Relaxed structures: Cs2Zn3N2S

In Cs2Zn3N2S, every Zn atom was replaced by Mg, Co or Cd. Each began in the structure of Cs2Zn3N2S, and the atoms and the lattice relaxed within its symmetry.

Cs2Zn3N2S (P6/mmm), unstable to distortion according to a learned potential, relaxed in LDA (VASP):
{"group": "P6/mmm", "cell": {"a": 6.148, "c": 6.635}, "sites": [["Cs", "2d", "1/3", "2/3", 0.5], ["N", "2c", "1/3", "2/3", 0], ["S", "1b", 0, 0, 0.5], ["Zn", "3f", 0, 0.5, 0]]}

Cs2Cd3N2S (P6/mmm), held on the lattice of Cs2Zn3N2S, relaxed in LDA (VASP):
{"group": "P6/mmm", "cell": {"a": 6.148, "c": 6.635}, "sites": [["Cd", "3f", 0, 0.5, 0], ["Cs", "2d", "1/3", "2/3", 0.5], ["N", "2c", "1/3", "2/3", 0], ["S", "1b", 0, 0, 0.5]]}
